Relaxed point defects in TiSi2 (Fddd)

Each is one defect in a periodic cell, named by the atoms that it adds and removes. Nearby atoms may have rearranged, and its site needn't be the most stable one. Unless it was free, the lattice is the bulk crystal's, which may come from another functional.

Pd in place of one Ti atom (PdSi32Ti15), relaxed in r2SCAN:
48
Lattice="-4.7774 8.2286 0 -4.7774 -8.2286 0 4.7774 0 8.5234" pbc="T T T"
Si -1.86 -0.385 1.03
Si -6.501 2.443 1.03
Pd -4.18 -7.2 1.065
Si -4.18 -4.305 1.065
Ti -6.569 -3.086 1.073
Ti -1.792 -3.086 1.058
Si -4.18 -1.752 1.065
Si -6.501 -0.385 1.101
Ti -4.18 1.029 1.065
Si -1.86 2.443 1.101
Si -4.18 3.809 1.065
Si -4.18 6.362 1.065
Si -2.985 -6.426 3.204
Si -2.982 -3.837 3.192
Si -5.372 -2.369 3.207
Si -0.601 -2.335 3.192
Ti -2.963 -1.011 3.183
Si -5.387 0.333 3.196
Si -0.599 0.254 3.204
Si -2.973 1.725 3.196
Ti -5.397 3.068 3.183
Ti -0.59 3.108 3.207
Si -2.989 4.426 3.207
Ti -2.993 7.177 3.207
Ti -1.792 -7.212 5.327
Si -1.792 -4.426 5.327
Ti -4.173 -3.086 5.327
Ti 0.59 -3.086 5.327
Si -1.792 -1.746 5.327
Si -4.175 -0.292 5.323
Si 0.591 -0.292 5.331
Ti -1.792 1.041 5.327
Si -4.186 2.349 5.323
Si 0.603 2.349 5.331
Si -1.792 3.79 5.327
Si -1.792 6.496 5.327
Si -0.599 -6.426 7.45
Si 1.789 -2.369 7.448
Si -2.985 0.254 7.45
Ti -2.993 3.108 7.447
Si -0.594 4.426 7.448
Ti -0.59 7.177 7.447
Si -0.601 -3.837 7.462
Si -2.982 -2.335 7.462
Ti -0.62 -1.011 7.471
Si 1.804 0.333 7.459
Si -0.61 1.725 7.459
Ti 1.814 3.068 7.471

Pd in place of one Si atom (PdSi31Ti16), relaxed in r2SCAN:
48
Lattice="-4.7774 8.2286 0 -4.7774 -8.2286 0 4.7774 0 8.5234" pbc="T T T"
Ti -4.175 -7.209 1.067
Pd -4.175 -4.363 1.066
Ti -6.579 -3.081 1.066
Ti -1.771 -3.081 1.069
Si -4.175 -1.782 1.067
Si -6.556 -0.314 1.07
Si -1.794 -0.314 1.064
Ti -4.175 1.04 1.067
Si -6.617 2.408 1.077
Si -1.732 2.408 1.058
Si -4.175 3.798 1.067
Si -4.175 6.497 1.067
Si -2.986 -6.477 3.202
Si -2.996 -3.806 3.231
Si -5.349 -2.393 3.199
Si -0.599 -2.373 3.196
Ti -2.982 -1.017 3.195
Si -5.368 0.322 3.195
Si -0.594 0.309 3.197
Si -2.976 1.743 3.182
Ti -5.372 3.084 3.192
Si -2.979 4.416 3.195
Ti -2.984 7.191 3.196
Ti -0.61 3.067 3.268
Ti -1.786 -7.198 5.329
Si -1.786 -4.413 5.329
Ti -4.178 -3.077 5.35
Ti 0.605 -3.077 5.309
Si -1.787 -1.737 5.329
Si -4.182 -0.317 5.326
Si 0.61 -0.317 5.332
Ti -1.786 1.049 5.329
Si -4.189 2.376 5.304
Si -1.786 3.841 5.329
Si -1.786 6.496 5.329
Si 0.616 2.376 5.354
Si -0.577 -3.805 7.427
Ti -2.961 3.066 7.39
Si -0.586 -6.478 7.456
Si -2.974 -2.373 7.462
Si 1.776 -2.393 7.459
Ti -0.59 -1.017 7.463
Si -2.978 0.308 7.461
Si 1.795 0.322 7.463
Si -0.597 1.743 7.476
Ti 1.799 3.083 7.466
Si -0.594 4.416 7.463
Ti -0.588 7.191 7.462
